Relaxed crystal structures

RbGdO2 (R-3m), relaxed in HSE06:
{"group": "R-3m", "cell": {"a": 3.547, "c": 19.579}, "sites": [["Rb", "3a", 0, 0, 0], ["Gd", "3b", 0, 0, 0.5], ["O", "6c", 0, 0, 0.2258]]}

Rb3GdO3 (Cmce), relaxed in r2SCAN:
{"group": "Cmce", "cell": {"a": 12.569, "b": 6.622, "c": 15.509}, "sites": [["Rb", "8e", 0.25, 0.0142, 0.25], ["Rb", "16g", 0.1415, 0.2275, 0.0664], ["Gd", "8f", 0, 0.2196, 0.3218], ["O", "8f", 0, 0.1142, 0.6985], ["O", "16g", 0.1469, 0.2011, 0.8841]]}

Rb8Fe2O7 (P21/c), relaxed in r2SCAN:
{"group": "P2_1/c", "cell": {"a": 7.046, "b": 17.337, "c": 6.91, "beta": 120.09}, "sites": [["Rb", "4e", 0.2279, 0.0048, 0.7694], ["Rb", "4e", 0.6382, 0.0801, 0.6431], ["Rb", "4e", 0.2352, 0.2112, 0.7854], ["Rb", "4e", 0.7814, 0.3098, 0.7341], ["Fe", "4e", 0.1418, 0.0963, 0.1405], ["O", "2a", 0, 0, 0], ["O", "4e", 0.165, 0.1041, 0.4242], ["O", "4e", 0.4185, 0.0995, 0.1606], ["O", "4e", 0.9575, 0.1759, 0.9529]]}

Rb8Gd2O7 (P21/c), relaxed in r2SCAN:
{"group": "P2_1/c", "cell": {"a": 7.323, "b": 18.896, "c": 7.166, "beta": 120.06}, "sites": [["Rb", "4e", 0.2418, 0.0045, 0.7686], ["Rb", "4e", 0.6567, 0.0918, 0.6604], ["Rb", "4e", 0.2421, 0.2056, 0.7869], ["Rb", "4e", 0.8026, 0.3095, 0.7548], ["Gd", "4e", 0.1664, 0.0987, 0.1635], ["O", "2a", 0, 0, 0], ["O", "4e", 0.1964, 0.1083, 0.4786], ["O", "4e", 0.4692, 0.1013, 0.1812], ["O", "4e", 0.9684, 0.184, 0.9632]]}

Rb3GdO3 (Cmcm), relaxed in r2SCAN:
{"group": "Cmcm", "cell": {"a": 12.698, "b": 7.345, "c": 7.325}, "sites": [["Rb", "8e", 0.2345, 0, 0], ["Rb", "4c", 0, 0.655, 0.25], ["Gd", "4c", 0, 0.1688, 0.25], ["O", "4a", 0, 0, 0], ["O", "8g", 0.1378, 0.3341, 0.25]]}

Rb17Gd5O16 (Cm), relaxed in r2SCAN:
{"group": "Cm", "cell": {"a": 7.221, "b": 40.717, "c": 7.327, "beta": 119.67}, "sites": [["Gd", "2a", 0.168, 0, 0.168], ["Gd", "4b", 0.8358, 0.0903, 0.8361], ["Gd", "4b", 0.1628, 0.18, 0.1651], ["Rb", "2a", 0.6615, 0, 0.6577], ["Rb", "4b", 0.7767, 0.0465, 0.2488], ["Rb", "4b", 0.2489, 0.0456, 0.7763], ["Rb", "4b", 0.3465, 0.0877, 0.3485], ["Rb", "4b", 0.7399, 0.1391, 0.213], ["Rb", "4b", 0.2062, 0.1372, 0.7352], ["Rb", "4b", 0.6463, 0.1754, 0.644], ["Rb", "4b", 0.7929, 0.2316, 0.2433], ["Rb", "4b", 0.2485, 0.2254, 0.7996], ["O", "2a", 0.4763, 0, 0.1945], ["O", "2a", 0.1936, 0, 0.4722], ["O", "4b", -0.0116, 0.0433, -0.012], ["O", "4b", 0.528, 0.0939, 0.8081], ["O", "4b", 0.8084, 0.0942, 0.5318], ["O", "4b", 0.0396, 0.1299, 0.0362], ["O", "4b", 0.4717, 0.1888, 0.1952], ["O", "4b", 0.1755, 0.1863, 0.4621], ["O", "4b", 0.9469, 0.2159, 0.9501]]}

Rb3GdO3 (P213), relaxed in r2SCAN:
{"group": "P2_13", "cell": {"a": 8.475}, "sites": [["Gd", "4a", 0.2884, 0.2884, 0.2884], ["Rb", "4a", 0.0497, 0.0497, 0.0497], ["Rb", "4a", 0.5633, 0.5633, 0.5633], ["Rb", "4a", 0.7954, 0.7954, 0.7954], ["O", "12b", 0.0563, 0.2542, 0.3701]]}

Rb2FeO4 (Pnma), relaxed in r2SCAN:
{"group": "Pnma", "cell": {"a": 8.005, "b": 6.002, "c": 10.622}, "sites": [["Rb", "4c", 0.665, 0.25, 0.4082], ["Rb", "4c", 0.983, 0.25, 0.6945], ["Fe", "4c", 0.2351, 0.25, 0.4209], ["O", "4c", 0.0314, 0.25, 0.4113], ["O", "4c", 0.2963, 0.25, 0.5686], ["O", "8d", 0.3105, 0.0271, 0.3521]]}

Rb17Gd5O16 (P21/m), relaxed in r2SCAN:
{"group": "P2_1/m", "cell": {"a": 7.257, "b": 40.775, "c": 7.269, "beta": 119.72}, "sites": [["Gd", "2e", 0.168, 0.25, 0.9152], ["Gd", "4f", 0.8351, 0.3403, 0.5827], ["Gd", "4f", 0.1606, 0.4304, 0.9099], ["Rb", "2e", 0.6599, 0.25, 0.406], ["Rb", "4f", 0.7755, 0.2962, 0.995], ["Rb", "4f", 0.2482, 0.2959, 0.523], ["Rb", "4f", 0.3461, 0.3382, 0.0931], ["Rb", "4f", 0.7403, 0.3886, 0.96], ["Rb", "4f", 0.2083, 0.3874, 0.4861], ["Rb", "4f", 0.6427, 0.4245, 0.3942], ["Rb", "4f", 0.7964, 0.4791, 1.0044], ["Rb", "4f", 0.246, 0.4776, 0.5373], ["O", "2e", 0.4745, 0.25, 0.9409], ["O", "2e", 0.1945, 0.25, 0.2216], ["O", "4f", 0.9888, 0.2934, 0.7361], ["O", "4f", 0.5283, 0.3439, 0.5542], ["O", "4f", 0.8072, 0.3439, 0.2766], ["O", "4f", 0.0347, 0.3804, 0.7804], ["O", "4f", 0.4691, 0.4375, 0.941], ["O", "4f", 0.1737, 0.4363, 0.2104], ["O", "4f", 0.9435, 0.4665, 0.6951]]}

Rb17Gd5O16 (P-1), relaxed in r2SCAN:
{"group": "P-1", "cell": {"a": 7.237, "b": 40.686, "c": 7.328, "alpha": 90.12, "beta": 119.71, "gamma": 90.11}, "sites": [["Gd", "2i", 0.1652, 0.0455, 0.1696], ["Gd", "2i", 0.6564, 0.1857, 0.158], ["Gd", "2i", 0.3326, 0.2749, 0.833], ["Gd", "2i", 0.6632, 0.3647, 0.1635], ["Gd", "2i", 0.3322, 0.4548, 0.8322], ["Rb", "2i", 0.769, 0.0034, 0.2435], ["Rb", "2i", 0.6614, 0.0422, 0.6588], ["Rb", "2i", 0.7899, 0.0969, 0.2457], ["Rb", "2i", 0.2538, 0.0883, 0.8027], ["Rb", "2i", 0.2834, 0.1349, 0.233], ["Rb", "2i", 0.742, 0.1397, 0.7941], ["Rb", "2i", 0.1378, 0.1901, 0.6359], ["Rb", "2i", 0.2336, 0.2258, 0.2053], ["Rb", "2i", 0.7, 0.2268, 0.73], ["Rb", "2i", 0.8495, 0.2784, 0.3509], ["Rb", "2i", 0.285, 0.3165, 0.2555], ["Rb", "2i", 0.7553, 0.3173, 0.7844], ["Rb", "2i", 0.1511, 0.3666, 0.6486], ["Rb", "2i", 0.2482, 0.4084, 0.2201], ["Rb", "2i", 0.7181, 0.4082, 0.7469], ["Rb", "2i", 0.8411, 0.4556, 0.3435], ["Rb", "2i", 0.2648, 0.4997, 0.2364], ["O", "1a", 0, 0, 0], ["O", "1e", 0.5, 0.5, 0], ["O", "2i", 0.478, 0.0516, 0.2004], ["O", "2i", 0.1792, 0.0465, 0.471], ["O", "2i", 0.9626, 0.0841, 0.9714], ["O", "2i", 0.4405, 0.1495, 0.9412], ["O", "2i", 0.9626, 0.177, 0.1856], ["O", "2i", 0.6728, 0.1782, 0.4551], ["O", "2i", 0.5435, 0.2369, 0.0417], ["O", "2i", 0.0271, 0.2691, 0.8052], ["O", "2i", 0.306, 0.269, 0.531], ["O", "2i", 0.4621, 0.3246, 0.9627], ["O", "2i", 0.97, 0.3605, 0.1919], ["O", "2i", 0.6893, 0.3608, 0.4662], ["O", "2i", 0.5179, 0.4124, 0.0175], ["O", "2i", 0.0247, 0.4534, 0.8048], ["O", "2i", 0.3066, 0.4534, 0.5286]]}
